Relaxed surfaces of Mo3Mn2Cu2O12 (P212121)

Miller indices refer to the conventional cell with roughly a = 5.2 Å, b = 10.6 Å, c = 17.9 Å. A slab's termination, or an adsorbate's site, needn't be the most stable one. Unless it was free, the lattice is the bulk crystal's, which may come from another functional.

A (001) slab (16 Cu, 16 Mn, 24 Mo and 96 O atoms), relaxed in r2SCAN+U with the first 104 atoms held:
152
Lattice="10.4099 0 0 0 10.6284 0 0 0 32.3771" pbc="T T F"
O 0.354 4.853 9.245
O 5.559 4.853 9.245
Mo 4.048 2.435 9.415
Mo 9.252 2.435 9.415
O 3.098 0.931 9.631
O 8.303 0.931 9.631
Mn 3.966 9.489 9.718
Mn 9.171 9.489 9.718
O 2.98 3.785 9.923
O 8.185 3.785 9.923
Mn 3.853 5.842 10.051
Mn 9.058 5.842 10.051
O 4.921 7.658 10.349
O 10.126 7.658 10.349
O 0.284 2.344 10.528
O 5.489 2.344 10.528
Mn 1.352 0.528 10.826
Mn 6.556 0.528 10.826
O 2.225 9.099 10.954
O 7.43 9.099 10.954
Mn 1.239 4.174 11.159
Mn 6.444 4.174 11.159
O 2.107 6.246 11.246
O 7.312 6.246 11.246
Mo 1.157 7.749 11.462
Mo 6.362 7.749 11.462
O 4.851 10.168 11.631
O 10.056 10.168 11.631
O 4.698 5.121 11.94
O 9.903 5.121 11.94
O 2.485 1.002 12.501
O 7.69 1.002 12.501
O 2.254 3.897 12.978
O 7.459 3.897 12.978
Mo 3.904 0.088 13.096
Mo 9.109 0.088 13.096
O 0.767 7.885 13.153
O 5.972 7.885 13.153
Mo 3.738 4.843 13.465
Mo 8.943 4.843 13.465
Cu 1.193 2.503 13.822
Cu 6.398 2.503 13.822
O 4.995 1.133 13.999
O 10.2 1.133 13.999
O 3.427 9.318 14.069
O 8.632 9.318 14.069
O 3.399 6.414 14.181
O 8.604 6.414 14.181
O 4.81 3.885 14.493
O 10.014 3.885 14.493
Cu 2.025 8.021 14.836
Cu 7.23 8.021 14.836
Cu 4.628 7.921 15.042
Cu 9.833 7.921 15.042
O 2.207 1.43 15.386
O 7.412 1.43 15.386
O 0.797 9.528 15.697
O 6.002 9.528 15.697
O 0.825 6.625 15.81
O 6.029 6.625 15.81
O 2.393 4.181 15.88
O 7.597 4.181 15.88
Cu 3.796 2.811 16.056
Cu 9.001 2.811 16.056
Mo 1.136 0.471 16.413
Mo 6.341 0.471 16.413
O 3.37 8.057 16.726
O 8.575 8.057 16.726
Mo 1.302 5.226 16.783
Mo 6.507 5.226 16.783
O 4.857 1.417 16.9
O 10.062 1.417 16.9
O 5.088 4.313 17.377
O 10.293 4.313 17.377
O 2.096 0.193 17.939
O 7.301 0.193 17.939
O 2.249 5.775 18.247
O 7.454 5.775 18.247
Mo 3.76 8.194 18.417
Mo 8.965 8.194 18.417
O 4.709 9.697 18.632
O 9.914 9.697 18.632
Mn 3.841 1.14 18.72
Mn 9.046 1.14 18.72
O 4.828 6.843 18.925
O 10.033 6.843 18.925
Mn 3.954 4.786 19.053
Mn 9.159 4.786 19.053
O 2.887 2.971 19.351
O 8.092 2.971 19.351
O 2.318 8.285 19.53
O 7.523 8.285 19.53
Mn 1.251 10.101 19.827
Mn 6.456 10.101 19.827
O 0.377 1.529 19.955
O 5.582 1.529 19.955
O 0.496 4.383 20.248
O 5.701 4.383 20.248
Mn 1.364 6.454 20.16
Mn 6.569 6.454 20.16
Mo 1.445 2.88 20.463
Mo 6.65 2.88 20.463
O 2.956 0.461 20.633
O 8.161 0.461 20.633
O 0.445 9.195 6.384
O 5.651 9.196 6.383
O 1.965 0.913 6.51
O 7.172 0.912 6.511
Cu 2.657 2.606 6.732
Cu 7.859 2.608 6.733
O 1.861 4.266 6.681
O 7.064 4.267 6.68
O 0.141 6.501 6.911
O 5.345 6.503 6.911
Cu 4.185 7.915 7.206
Cu 9.39 7.913 7.207
Mo 1.474 10.121 7.406
Mo 6.68 10.121 7.407
O 4.381 2.579 7.713
O 9.585 2.58 7.714
Mo 1.268 5.486 7.786
Mo 6.472 5.487 7.786
O 2.965 9.172 7.882
O 8.171 9.171 7.882
O 2.666 6.405 8.413
O 7.871 6.406 8.412
O 0.495 10.486 8.919
O 5.7 10.485 8.919
O 3.1 5.461 20.96
O 8.304 5.46 20.961
O 0.062 9.533 21.466
O 5.268 9.534 21.467
O 0.368 6.77 21.997
O 5.573 6.77 21.999
Mo 3.871 10.457 22.093
Mo 9.076 10.457 22.092
O 1.777 2.736 22.165
O 6.984 2.736 22.165
Mo 4.079 5.824 22.472
Mo 9.284 5.826 22.472
Cu 1.583 8.035 22.671
Cu 6.786 8.037 22.67
O 2.742 9.447 22.971
O 7.946 9.447 22.97
Cu 0.048 2.712 23.145
Cu 5.26 2.709 23.147
O 4.468 1.048 23.197
O 9.674 1.048 23.196
O 4.566 4.402 23.367
O 9.773 4.406 23.37
O 3.051 6.753 23.494
O 8.257 6.756 23.493

A (001) slab with CO added as an adsorbate (1 C, 16 Cu, 16 Mn, 24 Mo and 97 O atoms), relaxed in r2SCAN+U with the first 48 atoms held:
154
Lattice="10.4099 0 0 0 10.6284 0 0 0 32.3771" pbc="T T F"
O 0.445 9.195 6.384
O 5.651 9.196 6.383
O 1.965 0.913 6.51
O 7.172 0.912 6.511
Cu 2.657 2.606 6.732
Cu 7.859 2.608 6.733
O 1.861 4.266 6.681
O 7.064 4.267 6.68
O 0.141 6.501 6.911
O 5.345 6.503 6.911
Cu 4.185 7.915 7.206
Cu 9.39 7.913 7.207
Mo 1.474 10.121 7.406
Mo 6.68 10.121 7.407
O 4.381 2.579 7.713
O 9.585 2.58 7.714
Mo 1.268 5.486 7.786
Mo 6.472 5.487 7.786
O 2.965 9.172 7.882
O 8.171 9.171 7.882
O 2.666 6.405 8.413
O 7.871 6.406 8.412
O 0.495 10.486 8.919
O 5.7 10.485 8.919
O 0.354 4.853 9.245
O 5.559 4.853 9.245
Mo 4.048 2.435 9.415
Mo 9.252 2.435 9.415
O 3.098 0.931 9.631
O 8.303 0.931 9.631
Mn 3.966 9.489 9.718
Mn 9.171 9.489 9.718
O 2.98 3.785 9.923
O 8.185 3.785 9.923
Mn 3.853 5.842 10.051
Mn 9.058 5.842 10.051
O 4.921 7.658 10.349
O 10.126 7.658 10.349
O 0.284 2.344 10.528
O 5.489 2.344 10.528
Mn 1.352 0.528 10.826
Mn 6.556 0.528 10.826
O 2.225 9.099 10.954
O 7.43 9.099 10.954
Mn 1.239 4.174 11.159
Mn 6.444 4.174 11.159
O 2.107 6.246 11.246
O 7.312 6.246 11.246
Mo 1.159 7.747 11.461
Mo 6.364 7.747 11.461
O 4.849 10.168 11.632
O 10.055 10.166 11.633
O 4.698 5.121 11.945
O 9.903 5.121 11.945
O 2.48 1.001 12.505
O 7.686 0.997 12.506
O 2.255 3.898 12.98
O 7.459 3.895 12.979
Mo 3.9 0.087 13.095
Mo 9.105 0.082 13.097
O 0.768 7.885 13.151
O 5.973 7.886 13.15
Mo 3.739 4.843 13.47
Mo 8.943 4.84 13.469
Cu 1.19 2.502 13.823
Cu 6.395 2.503 13.827
O 4.984 1.136 14.001
O 10.191 1.131 14.003
O 3.421 9.318 14.072
O 8.627 9.313 14.073
O 3.403 6.417 14.183
O 8.609 6.41 14.189
O 4.813 3.884 14.496
O 10.014 3.876 14.492
Cu 2.017 8.037 14.833
Cu 7.222 8.031 14.834
Cu 4.617 7.919 15.055
Cu 9.825 7.916 15.057
O 2.188 1.44 15.395
O 7.391 1.426 15.397
O 0.786 9.533 15.703
O 5.982 9.527 15.703
O 0.837 6.638 15.818
O 6.036 6.632 15.808
O 2.407 4.195 15.874
O 7.597 4.18 15.876
Cu 8.991 2.807 16.047
Cu 3.791 2.814 16.058
Mo 1.118 0.478 16.42
Mo 6.32 0.469 16.425
O 3.373 8.055 16.743
O 8.582 8.055 16.742
Mo 1.323 5.239 16.787
Mo 6.515 5.234 16.782
O 4.838 1.421 16.906
O 10.041 1.42 16.903
O 5.097 4.333 17.39
O 10.315 4.327 17.377
O 2.074 0.204 17.947
O 7.276 0.186 17.948
O 7.475 5.785 18.238
O 2.271 5.782 18.257
Mo 3.758 8.204 18.433
Mo 8.964 8.199 18.434
O 4.689 9.718 18.632
O 9.899 9.712 18.635
Mn 9.015 1.14 18.721
Mn 3.812 1.157 18.728
O 4.837 6.866 18.948
O 10.04 6.858 18.951
Mn 3.969 4.796 19.084
Mn 9.178 4.783 19.05
O 8.116 2.975 19.347
O 2.897 2.991 19.383
O 2.309 8.301 19.543
O 7.514 8.297 19.542
Mn 1.218 10.104 19.844
O 5.56 1.543 19.933
Mn 6.407 10.092 19.865
O 0.345 1.54 19.952
Mn 6.614 6.444 20.145
O 5.729 4.389 20.241
Mn 1.409 6.439 20.156
O 0.52 4.378 20.253
Mo 6.659 2.866 20.447
Mo 1.442 2.858 20.479
O 8.079 0.52 20.649
O 2.877 0.55 20.657
O 8.348 5.464 20.938
O 3.181 5.54 20.986
O 0.003 9.609 21.477
O 5.158 9.586 21.475
O 0.435 6.717 22.017
O 5.703 6.819 22.015
Mo 3.785 10.52 22.115
Mo 9.049 10.572 22.099
O 1.78 2.74 22.168
O 6.941 2.736 22.156
Mo 9.36 5.73 22.443
Mo 4.18 5.907 22.481
Cu 1.595 8.024 22.69
Cu 6.957 8.029 22.742
O 9.664 1.267 23.05
O 2.636 9.523 22.987
Cu 5.221 2.748 23.145
O 7.978 9.55 23.051
O 4.397 1.104 23.223
O 9.812 4.222 23.191
O 4.625 4.474 23.384
O 8.358 6.641 23.513
O 3.171 6.862 23.498
Cu 0.428 2.663 23.799
C 1.299 2.518 25.34
O 1.844 2.423 26.331

A (001) slab with H2O added as an adsorbate (16 Cu, 2 H, 16 Mn, 24 Mo and 97 O atoms), relaxed in r2SCAN+U with the first 48 atoms held:
155
Lattice="10.4099 0 0 0 10.6284 0 0 0 32.3771" pbc="T T F"
O 0.445 9.195 6.384
O 5.651 9.196 6.383
O 1.965 0.913 6.51
O 7.172 0.912 6.511
Cu 2.657 2.606 6.732
Cu 7.859 2.608 6.733
O 1.861 4.266 6.681
O 7.064 4.267 6.68
O 0.141 6.501 6.911
O 5.345 6.503 6.911
Cu 4.185 7.915 7.206
Cu 9.39 7.913 7.207
Mo 1.474 10.121 7.406
Mo 6.68 10.121 7.407
O 4.381 2.579 7.713
O 9.585 2.58 7.714
Mo 1.268 5.486 7.786
Mo 6.472 5.487 7.786
O 2.965 9.172 7.882
O 8.171 9.171 7.882
O 2.666 6.405 8.413
O 7.871 6.406 8.412
O 0.495 10.486 8.919
O 5.7 10.485 8.919
O 0.354 4.853 9.245
O 5.559 4.853 9.245
Mo 4.048 2.435 9.415
Mo 9.252 2.435 9.415
O 3.098 0.931 9.631
O 8.303 0.931 9.631
Mn 3.966 9.489 9.718
Mn 9.171 9.489 9.718
O 2.98 3.785 9.923
O 8.185 3.785 9.923
Mn 3.853 5.842 10.051
Mn 9.058 5.842 10.051
O 4.921 7.658 10.349
O 10.126 7.658 10.349
O 0.284 2.344 10.528
O 5.489 2.344 10.528
Mn 1.352 0.528 10.826
Mn 6.556 0.528 10.826
O 2.225 9.099 10.954
O 7.43 9.099 10.954
Mn 1.239 4.174 11.159
Mn 6.444 4.174 11.159
O 2.107 6.246 11.246
O 7.312 6.246 11.246
Mo 1.159 7.747 11.46
Mo 6.364 7.747 11.46
O 4.85 10.167 11.632
O 10.054 10.167 11.633
O 4.699 5.122 11.946
O 9.904 5.122 11.945
O 2.482 1 12.506
O 7.687 1 12.507
O 2.258 3.898 12.979
O 7.463 3.898 12.98
Mo 3.903 0.087 13.096
Mo 9.107 0.085 13.097
O 0.768 7.887 13.148
O 5.975 7.888 13.15
Mo 3.741 4.843 13.472
Mo 8.947 4.842 13.471
Cu 1.196 2.501 13.821
Cu 6.405 2.497 13.823
O 4.99 1.136 13.998
O 10.195 1.133 14.001
O 3.425 9.319 14.075
O 8.629 9.316 14.074
O 3.408 6.417 14.186
O 8.614 6.414 14.19
O 4.819 3.882 14.491
O 10.022 3.878 14.49
Cu 2.022 8.033 14.823
Cu 7.225 8.031 14.828
Cu 4.618 7.926 15.066
Cu 9.822 7.926 15.069
O 2.197 1.435 15.397
O 7.404 1.427 15.406
O 0.787 9.529 15.699
O 5.992 9.526 15.71
O 0.84 6.641 15.803
O 6.038 6.631 15.8
O 2.414 4.196 15.865
O 7.615 4.188 15.875
Cu 3.8 2.806 16.042
Cu 9.007 2.808 16.051
Mo 1.127 0.47 16.421
Mo 6.335 0.466 16.433
O 8.563 8.07 16.749
Mo 1.327 5.243 16.772
Mo 6.524 5.238 16.775
O 3.393 8.083 16.758
O 4.847 1.411 16.904
O 10.053 1.415 16.907
O 5.108 4.329 17.374
O 10.321 4.332 17.367
O 2.085 0.182 17.946
O 7.278 0.179 17.964
O 2.275 5.8 18.237
O 7.468 5.798 18.239
Mo 8.94 8.204 18.442
Mo 3.758 8.203 18.454
O 9.89 9.706 18.647
Mn 3.827 1.142 18.718
Mn 9.023 1.132 18.728
O 4.697 9.708 18.702
O 10.02 6.862 18.944
Mn 9.172 4.795 19.041
O 4.832 6.858 18.963
Mn 3.973 4.796 19.054
O 2.897 2.988 19.273
O 8.118 2.979 19.317
O 2.303 8.296 19.555
O 7.499 8.299 19.567
Mn 1.212 10.104 19.848
O 0.354 1.53 19.935
O 5.572 1.558 19.936
Mn 6.418 10.107 19.915
Mn 1.388 6.437 20.14
O 0.514 4.398 20.213
O 5.728 4.379 20.229
Mn 6.61 6.431 20.163
Mo 1.454 2.877 20.395
Mo 6.681 2.874 20.437
O 2.891 0.545 20.65
O 8.093 0.548 20.673
O 8.33 5.427 20.952
O 3.156 5.512 20.96
O 0.02 9.604 21.495
O 5.205 9.738 21.617
O 0.407 6.745 21.985
O 5.645 6.788 22.029
O 1.856 2.774 22.07
Mo 9.05 10.552 22.125
O 6.988 2.759 22.155
Mo 3.753 10.604 22.161
Mo 9.343 5.755 22.455
Mo 4.116 5.875 22.475
Cu 6.901 8.016 22.729
Cu 1.546 8.08 22.655
O 7.95 9.52 23.033
O 2.627 9.551 22.987
O 9.664 1.195 23.146
Cu 5.317 2.754 23.068
O 4.17 1.275 23.293
O 9.843 4.302 23.276
O 4.485 4.422 23.395
Cu 0.427 2.664 23.501
O 8.326 6.673 23.506
O 3.089 6.849 23.457
H 2.734 2.092 24.384
O 2.025 2.574 24.848
H 2.396 3.453 24.978

A (001) slab with H2O added as an adsorbate (16 Cu, 2 H, 16 Mn, 24 Mo and 97 O atoms), relaxed in r2SCAN+U with the first 48 atoms held:
155
Lattice="10.4099 0 0 0 10.6284 0 0 0 32.3771" pbc="T T F"
O 0.445 9.195 6.384
O 5.651 9.196 6.383
O 1.965 0.913 6.51
O 7.172 0.912 6.511
Cu 2.657 2.606 6.732
Cu 7.859 2.608 6.733
O 1.861 4.266 6.681
O 7.064 4.267 6.68
O 0.141 6.501 6.911
O 5.345 6.503 6.911
Cu 4.185 7.915 7.206
Cu 9.39 7.913 7.207
Mo 1.474 10.121 7.406
Mo 6.68 10.121 7.407
O 4.381 2.579 7.713
O 9.585 2.58 7.714
Mo 1.268 5.486 7.786
Mo 6.472 5.487 7.786
O 2.965 9.172 7.882
O 8.171 9.171 7.882
O 2.666 6.405 8.413
O 7.871 6.406 8.412
O 0.495 10.486 8.919
O 5.7 10.485 8.919
O 0.354 4.853 9.245
O 5.559 4.853 9.245
Mo 4.048 2.435 9.415
Mo 9.252 2.435 9.415
O 3.098 0.931 9.631
O 8.303 0.931 9.631
Mn 3.966 9.489 9.718
Mn 9.171 9.489 9.718
O 2.98 3.785 9.923
O 8.185 3.785 9.923
Mn 3.853 5.842 10.051
Mn 9.058 5.842 10.051
O 4.921 7.658 10.349
O 10.126 7.658 10.349
O 0.284 2.344 10.528
O 5.489 2.344 10.528
Mn 1.352 0.528 10.826
Mn 6.556 0.528 10.826
O 2.225 9.099 10.954
O 7.43 9.099 10.954
Mn 1.239 4.174 11.159
Mn 6.444 4.174 11.159
O 2.107 6.246 11.246
O 7.312 6.246 11.246
Mo 1.159 7.747 11.461
Mo 6.364 7.747 11.461
O 4.85 10.166 11.632
O 10.055 10.166 11.632
O 4.699 5.121 11.944
O 9.904 5.121 11.944
O 2.482 0.997 12.506
O 7.686 0.998 12.508
O 2.258 3.894 12.976
O 7.464 3.893 12.977
Mo 3.903 0.084 13.096
Mo 9.108 0.084 13.097
O 0.77 7.886 13.151
O 5.975 7.886 13.151
Mo 3.742 4.838 13.469
Mo 8.947 4.838 13.47
Cu 1.199 2.495 13.822
Cu 6.406 2.493 13.822
O 4.991 1.132 13.998
O 10.194 1.133 14.001
O 3.428 9.314 14.073
O 8.631 9.314 14.073
O 3.407 6.41 14.187
O 8.612 6.411 14.186
O 4.819 3.876 14.489
O 10.024 3.878 14.49
Cu 2.027 8.027 14.831
Cu 7.231 8.028 14.833
Cu 4.629 7.917 15.05
Cu 9.831 7.918 15.055
O 2.201 1.425 15.395
O 7.407 1.425 15.403
O 0.79 9.524 15.698
O 6.002 9.526 15.709
O 0.839 6.628 15.804
O 6.046 6.63 15.808
O 2.406 4.179 15.863
O 7.614 4.182 15.867
Cu 3.803 2.803 16.045
Cu 9.009 2.804 16.053
Mo 1.132 0.464 16.423
Mo 6.341 0.465 16.434
O 8.582 8.046 16.743
O 3.386 8.055 16.738
Mo 1.32 5.226 16.771
Mo 6.528 5.229 16.775
O 4.858 1.417 16.906
O 10.061 1.414 16.909
O 5.107 4.322 17.366
O 10.31 4.321 17.368
O 2.094 0.177 17.943
O 7.299 0.186 17.961
O 2.272 5.773 18.235
O 7.477 5.77 18.245
Mo 3.772 8.202 18.428
Mo 8.969 8.193 18.432
O 4.716 9.709 18.627
O 9.912 9.702 18.622
Mn 3.838 1.135 18.724
Mn 9.042 1.13 18.736
O 4.838 6.849 18.941
O 10.038 6.844 18.944
Mn 3.977 4.787 19.052
Mn 9.182 4.781 19.057
O 2.927 2.976 19.325
O 8.133 2.967 19.353
O 2.325 8.292 19.538
O 7.523 8.288 19.546
O 0.38 1.521 19.939
Mn 1.227 10.087 19.853
Mn 6.44 10.095 19.871
O 5.587 1.523 19.961
Mn 1.41 6.436 20.13
Mn 6.6 6.428 20.14
O 0.528 4.353 20.22
O 5.733 4.367 20.219
Mo 1.481 2.849 20.436
Mo 6.68 2.862 20.455
O 2.89 0.555 20.643
O 8.128 0.525 20.684
O 3.133 5.465 20.96
O 8.329 5.464 20.978
O 10.382 9.524 21.436
O 5.177 9.556 21.456
O 0.429 6.731 21.954
O 5.606 6.764 21.988
O 1.791 2.748 22.149
Mo 3.822 10.531 22.096
Mo 9.036 10.471 22.129
O 6.98 2.769 22.168
Mo 9.344 5.835 22.458
Mo 4.081 5.873 22.475
Cu 6.756 8.07 22.645
Cu 1.501 8.089 22.829
O 7.827 9.523 22.987
O 2.69 9.555 22.993
Cu 0.078 2.723 23.119
Cu 5.256 2.786 23.131
O 4.468 1.115 23.184
O 9.663 1.075 23.203
O 9.807 4.421 23.383
O 4.537 4.463 23.413
O 3.05 6.847 23.457
O 8.399 6.863 23.493
H 9.561 8.199 24.319
O 10.363 8.747 24.272
H 0.146 9.061 25.16

A (001) slab (16 Cu, 16 Mn, 24 Mo and 96 O atoms), relaxed in r2SCAN+U with the first 48 atoms held:
152
Lattice="10.4099 0 0 0 10.6284 0 0 0 32.3771" pbc="T T F"
O 0.445 9.195 6.384
O 5.651 9.196 6.383
O 1.965 0.913 6.51
O 7.172 0.912 6.511
Cu 2.657 2.606 6.732
Cu 7.859 2.608 6.733
O 1.861 4.266 6.681
O 7.064 4.267 6.68
O 0.141 6.501 6.911
O 5.345 6.503 6.911
Cu 4.185 7.915 7.206
Cu 9.39 7.913 7.207
Mo 1.474 10.121 7.406
Mo 6.68 10.121 7.407
O 4.381 2.579 7.713
O 9.585 2.58 7.714
Mo 1.268 5.486 7.786
Mo 6.472 5.487 7.786
O 2.965 9.172 7.882
O 8.171 9.171 7.882
O 2.666 6.405 8.413
O 7.871 6.406 8.412
O 0.495 10.486 8.919
O 5.7 10.485 8.919
O 0.354 4.853 9.245
O 5.559 4.853 9.245
Mo 4.048 2.435 9.415
Mo 9.252 2.435 9.415
O 3.098 0.931 9.631
O 8.303 0.931 9.631
Mn 3.966 9.489 9.718
Mn 9.171 9.489 9.718
O 2.98 3.785 9.923
O 8.185 3.785 9.923
Mn 3.853 5.842 10.051
Mn 9.058 5.842 10.051
O 4.921 7.658 10.349
O 10.126 7.658 10.349
O 0.284 2.344 10.528
O 5.489 2.344 10.528
Mn 1.352 0.528 10.826
Mn 6.556 0.528 10.826
O 2.225 9.099 10.954
O 7.43 9.099 10.954
Mn 1.239 4.174 11.159
Mn 6.444 4.174 11.159
O 2.107 6.246 11.246
O 7.312 6.246 11.246
Mo 1.159 7.747 11.46
Mo 6.364 7.747 11.46
O 4.85 10.166 11.633
O 10.055 10.167 11.633
O 4.699 5.121 11.945
O 9.904 5.122 11.945
O 2.482 0.997 12.507
O 7.686 0.998 12.507
O 2.257 3.896 12.979
O 7.462 3.897 12.979
Mo 3.902 0.084 13.097
Mo 9.107 0.084 13.097
O 0.77 7.886 13.15
O 5.975 7.886 13.15
Mo 3.74 4.841 13.47
Mo 8.945 4.841 13.47
Cu 1.196 2.5 13.826
Cu 6.401 2.499 13.825
O 4.988 1.135 13.999
O 10.193 1.135 14
O 3.426 9.315 14.075
O 8.631 9.316 14.075
O 3.407 6.413 14.188
O 8.611 6.413 14.188
O 4.815 3.879 14.492
O 10.02 3.879 14.492
Cu 2.02 8.031 14.826
Cu 7.225 8.032 14.827
Cu 4.62 7.92 15.066
Cu 9.825 7.92 15.065
O 2.197 1.429 15.397
O 7.402 1.429 15.398
O 0.788 9.528 15.703
O 5.993 9.528 15.704
O 0.839 6.634 15.809
O 6.043 6.634 15.809
O 2.406 4.187 15.873
O 7.611 4.186 15.873
Cu 3.8 2.806 16.043
Cu 9.005 2.806 16.043
Mo 1.129 0.468 16.426
Mo 6.334 0.469 16.427
O 3.377 8.059 16.749
O 8.581 8.058 16.748
Mo 1.322 5.236 16.78
Mo 6.527 5.236 16.78
O 4.85 1.418 16.905
O 10.056 1.419 16.906
O 5.109 4.33 17.378
O 10.314 4.331 17.377
O 2.085 0.186 17.951
O 7.289 0.186 17.952
O 2.274 5.785 18.245
O 7.479 5.785 18.245
Mo 3.76 8.202 18.439
Mo 8.965 8.201 18.438
O 4.7 9.712 18.64
O 9.905 9.711 18.637
Mn 3.828 1.143 18.724
Mn 9.033 1.143 18.724
O 4.834 6.857 18.949
O 10.039 6.856 18.949
Mn 3.978 4.791 19.064
Mn 9.183 4.792 19.065
O 2.92 2.981 19.334
O 8.125 2.981 19.334
O 2.314 8.297 19.553
O 7.518 8.298 19.552
O 0.367 1.533 19.95
O 5.573 1.535 19.949
Mn 1.217 10.097 19.863
Mn 6.422 10.098 19.866
Mn 1.404 6.432 20.146
Mn 6.609 6.433 20.145
O 0.532 4.369 20.231
O 5.737 4.371 20.232
Mo 1.475 2.858 20.447
Mo 6.68 2.859 20.448
O 2.883 0.559 20.658
O 8.089 0.558 20.658
O 3.142 5.474 20.97
O 8.347 5.473 20.97
O 5.172 9.582 21.477
O 10.377 9.576 21.471
O 0.421 6.782 21.984
O 5.625 6.785 21.983
Mo 3.802 10.533 22.114
Mo 9.012 10.53 22.111
O 1.787 2.756 22.158
O 6.993 2.756 22.159
Mo 4.122 5.861 22.473
Mo 9.326 5.86 22.474
Cu 1.601 8.06 22.682
Cu 6.806 8.063 22.68
O 2.661 9.54 22.998
O 7.87 9.539 22.999
Cu 0.085 2.753 23.142
Cu 5.292 2.752 23.14
O 4.427 1.119 23.206
O 9.644 1.113 23.203
O 4.591 4.445 23.389
O 9.794 4.445 23.391
O 3.107 6.825 23.477
O 8.312 6.826 23.476
